Relaxed crystal structures

Ta2NbC2N (P63/mmc), relaxed in r2SCAN:
{"group": "P6_3/mmc", "cell": {"a": 3.064, "c": 16.284}, "sites": [["Nb", "2a", 0, 0, 0], ["Ta", "4f", "1/3", "2/3", 0.661], ["C", "4f", "1/3", "2/3", 0.0811], ["N", "2c", "1/3", "2/3", 0.25]]}

ScTa2N3 (R-3m), relaxed in r2SCAN:
{"group": "R-3m", "cell": {"a": 3.017, "c": 24.333}, "sites": [["Sc", "3a", 0, 0, 0], ["Ta", "6c", 0, 0, 0.2243], ["N", "6c", 0, 0, 0.388], ["N", "3b", 0, 0, 0.5]]}
